Relaxed structures: F-43m BN(100) on F-43m GaAs(100)

10 cells of BN(100) on 4 of GaAs(100), with [012] along [01-1]; the film is strained by −1.0% and −1.0% in the plane and +0.5% along its normal. The learned potential PET-MAD placed the film on the substrate, for up to three pairs of terminations. DFT then relaxed up to 6 Å on each side of the interface, with the rest of the substrate held and the rest of the film rigid, and the same atoms of each slab alone.

The interface (As32B80Ga32N80), relaxed in r2SCAN+rVV10:
224
Lattice="0 7.9899 0 -7.9899 0 0 0 0 51.2" pbc="T T F"
As -3.993 1.977 6.785
As -7.988 5.972 6.785
Ga -5.493 1.994 8.57
Ga -2.501 1.994 8.577
Ga -6.496 5.989 8.577
Ga -1.498 5.989 8.57
As -5.992 3.991 9.898
As -1.999 3.994 9.897
As -5.993 7.989 9.897
As -1.997 7.986 9.898
Ga 0 0.022 11.33
Ga -3.995 4.017 11.33
Ga -0.001 3.974 11.329
Ga -3.996 7.969 11.329
As -3.995 1.998 12.745
As 0 1.998 12.745
As -3.995 5.992 12.745
As 0 5.992 12.745
Ga -5.992 1.998 14.157
Ga -1.998 1.998 14.157
Ga -5.992 5.992 14.157
Ga -1.998 5.992 14.157
As -5.992 0 15.57
As -1.998 0 15.57
As -5.992 3.995 15.57
As -1.998 3.995 15.57
Ga -3.995 0 16.982
Ga 0 0 16.982
Ga -3.995 3.995 16.982
Ga 0 3.995 16.982
As -3.995 1.998 18.395
As 0 1.998 18.395
As -3.995 5.992 18.395
As 0 5.992 18.395
Ga -5.992 1.998 19.807
Ga -1.998 1.998 19.807
Ga -5.992 5.992 19.807
Ga -1.998 5.992 19.807
As -5.992 0 21.219
As -1.998 0 21.219
As -5.992 3.995 21.219
As -1.998 3.995 21.219
Ga -3.995 0 22.632
Ga 0 0 22.632
Ga -3.995 3.995 22.632
Ga 0 3.995 22.632
As -0.07 1.985 24.014
As -3.878 6.014 24.017
As -3.978 1.977 24.096
As -0.031 6.003 24.08
Ga -5.9 5.997 25.305
Ga -6.082 1.96 25.384
Ga -1.962 1.876 25.575
Ga -2.009 6.197 25.626
As -5.809 3.995 26.688
As -1.826 4.03 26.83
As -6.13 7.914 26.766
As -1.941 0.082 27.276
Ga -3.806 3.66 28.138
Ga -7.757 4.27 28.114
Ga -4.295 0.129 28.369
Ga -7.46 7.624 28.878
As -7.136 2.211 29.227
As -4.238 5.797 29.248
N -7.344 4.977 29.83
N -5.666 0.011 29.901
N -3.979 2.96 29.863
N -2.579 6.439 29.95
N -0.838 1.679 29.959
B -3.609 1.79 30.731
B -6.949 3.778 30.684
B -4.37 4.153 30.69
B -0.516 0.463 30.818
B -6.041 1.11 30.792
B -7.68 6.025 30.767
B -5.271 6.897 30.788
B -2.929 7.765 30.796
B -2.181 5.514 30.935
B -1.214 2.573 30.976
N -5.669 3.999 31.589
N -1.679 0.032 31.706
N -7.27 0.805 31.705
N -4.88 1.585 31.683
N -2.463 2.37 31.72
N -0.107 3.279 31.675
N -3.247 4.75 31.652
N -0.899 5.668 31.68
N -6.475 6.418 31.663
N -4.09 7.223 31.727
B -5.273 2.802 32.541
B -6.061 5.2 32.543
B -4.495 0.414 32.614
B -2.071 1.201 32.636
B -7.649 2.018 32.604
B -2.865 3.587 32.593
B -0.495 4.439 32.598
B -3.697 6.017 32.591
B -1.287 6.844 32.614
B -6.87 7.602 32.605
N -5.682 0.014 33.518
N -3.279 0.815 33.516
N -0.868 1.619 33.511
N -6.467 2.424 33.488
N -4.08 3.213 33.485
N -1.679 4.017 33.502
N -7.268 4.815 33.481
N -4.879 5.599 33.484
N -2.484 6.408 33.5
N -0.083 7.21 33.507
B -0.481 0.418 34.405
B -6.074 1.216 34.405
B -3.677 2.015 34.405
B -1.28 2.815 34.405
B -6.873 3.614 34.405
B -4.476 4.413 34.405
B -2.079 5.212 34.405
B -7.672 6.01 34.405
B -5.275 6.809 34.405
B -2.878 7.608 34.405
N -1.679 0.018 35.313
N -7.272 0.817 35.313
N -4.875 1.616 35.313
N -2.478 2.415 35.313
N -0.081 3.214 35.313
N -5.674 4.013 35.313
N -3.277 4.812 35.313
N -0.88 5.611 35.313
N -6.473 6.41 35.313
N -4.076 7.209 35.313
B -4.476 0.418 36.22
B -2.079 1.216 36.22
B -7.672 2.015 36.22
B -5.275 2.815 36.22
B -2.878 3.614 36.22
B -0.481 4.413 36.22
B -6.074 5.212 36.22
B -3.677 6.01 36.22
B -1.28 6.809 36.22
B -6.873 7.608 36.22
N -5.674 0.018 37.127
N -3.277 0.817 37.127
N -0.88 1.616 37.127
N -6.473 2.415 37.127
N -4.076 3.214 37.127
N -1.679 4.013 37.127
N -7.272 4.812 37.127
N -4.875 5.611 37.127
N -2.478 6.41 37.127
N -0.081 7.209 37.127
B -0.481 0.418 38.035
B -6.074 1.216 38.035
B -3.677 2.015 38.035
B -1.28 2.815 38.035
B -6.873 3.614 38.035
B -4.476 4.413 38.035
B -2.079 5.212 38.035
B -7.672 6.01 38.035
B -5.275 6.809 38.035
B -2.878 7.608 38.035
N -1.679 0.018 38.942
N -7.272 0.817 38.942
N -4.875 1.616 38.942
N -2.478 2.415 38.942
N -0.081 3.214 38.942
N -5.674 4.013 38.942
N -3.277 4.812 38.942
N -0.88 5.611 38.942
N -6.473 6.41 38.942
N -4.076 7.209 38.942
B -4.476 0.418 39.85
B -2.079 1.216 39.85
B -7.672 2.015 39.85
B -5.275 2.815 39.85
B -2.878 3.614 39.85
B -0.481 4.413 39.85
B -6.074 5.212 39.85
B -3.677 6.01 39.85
B -1.28 6.809 39.85
B -6.873 7.608 39.85
N -5.674 0.019 40.754
N -3.277 0.818 40.763
N -0.88 1.617 40.754
N -6.473 2.416 40.763
N -4.076 3.215 40.754
N -1.679 4.014 40.763
N -7.272 4.813 40.754
N -4.875 5.612 40.763
N -2.478 6.411 40.754
N -0.081 7.21 40.763
B -0.487 0.436 41.648
B -6.067 1.199 41.648
B -3.683 2.034 41.648
B -1.273 2.797 41.648
B -6.879 3.632 41.648
B -4.469 4.395 41.648
B -2.085 5.23 41.648
B -7.665 5.993 41.648
B -5.281 6.828 41.648
B -2.871 7.591 41.648
N -1.681 0.018 42.576
N -7.272 0.818 42.576
N -4.877 1.616 42.576
N -2.478 2.416 42.576
N -0.083 3.214 42.576
N -5.674 4.014 42.576
N -3.279 4.812 42.576
N -0.88 5.612 42.576
N -6.475 6.41 42.576
N -4.076 7.21 42.576
B -4.215 0.504 43.409
B -2.341 1.13 43.411
B -7.411 2.102 43.409
B -5.537 2.728 43.411
B -2.617 3.7 43.409
B -0.743 4.326 43.411
B -5.813 5.298 43.409
B -3.939 5.924 43.411
B -1.019 6.896 43.409
B -7.135 7.522 43.411
N -3.28 0.821 44.369
N -6.476 2.419 44.369
N -1.682 4.017 44.369
N -4.878 5.615 44.369
N -0.084 7.213 44.369

The interface (As32B80Ga32N80), relaxed in r2SCAN+rVV10:
224
Lattice="0 7.9899 0 -7.9899 0 0 0 0 50.4" pbc="T T F"
As -3.993 1.977 6.619
As -7.988 5.972 6.619
Ga -5.493 1.994 8.405
Ga -2.501 1.994 8.411
Ga -6.496 5.989 8.411
Ga -1.498 5.989 8.405
As -5.992 3.991 9.732
As -1.999 3.994 9.731
As -5.993 7.989 9.731
As -1.997 7.986 9.732
Ga 0 0.022 11.164
Ga -3.995 4.017 11.164
Ga -0.001 3.974 11.163
Ga -3.996 7.969 11.163
As -3.995 1.998 12.579
As 0 1.998 12.579
As -3.995 5.992 12.579
As 0 5.992 12.579
Ga -5.992 1.998 13.991
Ga -1.998 1.998 13.991
Ga -5.992 5.992 13.991
Ga -1.998 5.992 13.991
As -5.992 0 15.404
As -1.998 0 15.404
As -5.992 3.995 15.404
As -1.998 3.995 15.404
Ga -3.995 0 16.816
Ga 0 0 16.816
Ga -3.995 3.995 16.816
Ga 0 3.995 16.816
As -3.995 1.998 18.229
As 0 1.998 18.229
As -3.995 5.992 18.229
As 0 5.992 18.229
Ga -5.992 1.998 19.641
Ga -1.998 1.998 19.641
Ga -5.992 5.992 19.641
Ga -1.998 5.992 19.641
As -5.992 0 21.053
As -1.998 0 21.053
As -5.992 3.995 21.053
As -1.998 3.995 21.053
Ga -3.995 0 22.466
Ga 0 0 22.466
Ga -3.995 3.995 22.466
Ga 0 3.995 22.466
As -3.984 1.974 23.877
As -0.003 1.969 23.852
As -3.989 6.015 23.883
As -0.036 6.017 23.927
Ga -6.018 1.806 25.261
Ga -1.968 1.977 25.291
Ga -5.985 6.099 25.297
Ga -2.051 5.958 25.392
As -5.749 3.915 26.413
As -1.725 3.935 26.758
As -2.272 0.074 26.861
As -5.981 7.962 26.913
Ga -3.821 3.624 27.925
Ga -0.181 0.344 28.015
Ga -7.524 4.406 27.958
As -4.19 5.893 28.965
Ga -3.289 0.835 29.113
As -6.4 2.12 29.386
B -0.722 1.282 29.946
B -3.948 3.13 29.975
B -7.305 4.742 30.01
B -2.42 6.267 30.024
B -5.786 0.148 30.064
N -1.972 1.116 30.617
N -4.483 0.29 30.657
N -5.181 2.751 30.704
N -6.101 5.095 30.698
N -1.264 6.664 30.68
N -6.807 7.521 30.74
N -7.678 1.901 30.75
N -2.88 3.48 30.777
N -0.43 4.299 30.752
N -3.588 5.887 30.787
B -4.816 1.515 31.636
B -2.409 2.318 31.593
B -0.076 3.147 31.635
B -5.665 3.957 31.613
B -0.851 5.478 31.601
B -6.452 6.298 31.585
B -4.059 7.101 31.63
B -1.636 7.843 31.574
B -7.247 0.666 31.652
B -3.242 4.644 31.662
N -0.459 0.289 32.517
N -6.037 1.121 32.526
N -3.63 1.882 32.518
N -1.247 2.697 32.535
N -6.836 3.493 32.535
N -4.466 4.302 32.544
N -2.05 5.083 32.542
N -7.646 5.911 32.534
N -5.246 6.7 32.524
N -2.849 7.504 32.508
B -3.242 0.696 33.431
B -0.853 1.496 33.43
B -6.442 2.309 33.439
B -4.05 3.098 33.434
B -1.65 3.899 33.44
B -7.245 4.706 33.429
B -4.851 5.503 33.436
B -2.446 6.286 33.429
B -0.051 7.083 33.433
B -5.644 7.894 33.435
N -4.446 0.302 34.338
N -2.049 1.101 34.338
N -7.642 1.9 34.338
N -5.245 2.699 34.338
N -2.848 3.498 34.338
N -0.451 4.297 34.338
N -6.044 5.096 34.338
N -3.647 5.895 34.338
N -1.25 6.694 34.338
N -6.843 7.493 34.338
B -7.243 0.701 35.245
B -4.846 1.5 35.245
B -2.449 2.299 35.245
B -0.052 3.098 35.245
B -5.645 3.897 35.245
B -3.248 4.696 35.245
B -0.851 5.495 35.245
B -6.444 6.294 35.245
B -4.047 7.093 35.245
B -1.65 7.892 35.245
N -0.451 0.302 36.153
N -6.044 1.101 36.153
N -3.647 1.9 36.153
N -1.25 2.699 36.153
N -6.843 3.498 36.153
N -4.446 4.297 36.153
N -2.049 5.096 36.153
N -7.642 5.895 36.153
N -5.245 6.694 36.153
N -2.848 7.493 36.153
B -3.248 0.701 37.06
B -0.851 1.5 37.06
B -6.444 2.299 37.06
B -4.047 3.098 37.06
B -1.65 3.897 37.06
B -7.243 4.696 37.06
B -4.846 5.495 37.06
B -2.449 6.294 37.06
B -0.052 7.093 37.06
B -5.645 7.892 37.06
N -4.446 0.302 37.967
N -2.049 1.101 37.967
N -7.642 1.9 37.967
N -5.245 2.699 37.967
N -2.848 3.498 37.967
N -0.451 4.297 37.967
N -6.044 5.096 37.967
N -3.647 5.895 37.967
N -1.25 6.694 37.967
N -6.843 7.493 37.967
B -7.243 0.701 38.875
B -4.846 1.5 38.875
B -2.449 2.299 38.875
B -0.052 3.098 38.875
B -5.645 3.897 38.875
B -3.248 4.696 38.875
B -0.851 5.495 38.875
B -6.444 6.294 38.875
B -4.047 7.093 38.875
B -1.65 7.892 38.875
N -0.451 0.302 39.782
N -6.044 1.101 39.782
N -3.647 1.9 39.782
N -1.25 2.699 39.782
N -6.843 3.498 39.782
N -4.446 4.297 39.782
N -2.049 5.096 39.782
N -7.642 5.895 39.782
N -5.245 6.694 39.782
N -2.848 7.493 39.782
B -3.248 0.701 40.677
B -0.851 1.5 40.676
B -6.444 2.299 40.677
B -4.047 3.098 40.676
B -1.65 3.897 40.677
B -7.243 4.696 40.676
B -4.846 5.495 40.677
B -2.449 6.294 40.676
B -0.052 7.093 40.677
B -5.645 7.892 40.676
N -4.457 0.299 41.587
N -2.039 1.105 41.588
N -7.653 1.897 41.587
N -5.235 2.703 41.588
N -2.859 3.495 41.587
N -0.441 4.301 41.588
N -6.055 5.093 41.587
N -3.637 5.899 41.588
N -1.261 6.691 41.587
N -6.833 7.496 41.588
B -7.243 0.702 42.499
B -4.846 1.5 42.498
B -2.449 2.3 42.499
B -0.052 3.098 42.498
B -5.645 3.898 42.499
B -3.248 4.696 42.498
B -0.851 5.496 42.499
B -6.444 6.294 42.498
B -4.047 7.094 42.499
B -1.65 7.892 42.498
N -0.45 0.301 43.409
N -6.043 1.101 43.411
N -3.646 1.899 43.409
N -1.249 2.699 43.411
N -6.842 3.496 43.409
N -4.445 4.297 43.411
N -2.048 5.094 43.409
N -7.641 5.895 43.411
N -5.244 6.692 43.409
N -2.847 7.493 43.411
B -3.248 0.701 43.803
B -6.444 2.299 43.803
B -1.65 3.897 43.803
B -4.846 5.495 43.803
B -0.052 7.093 43.803
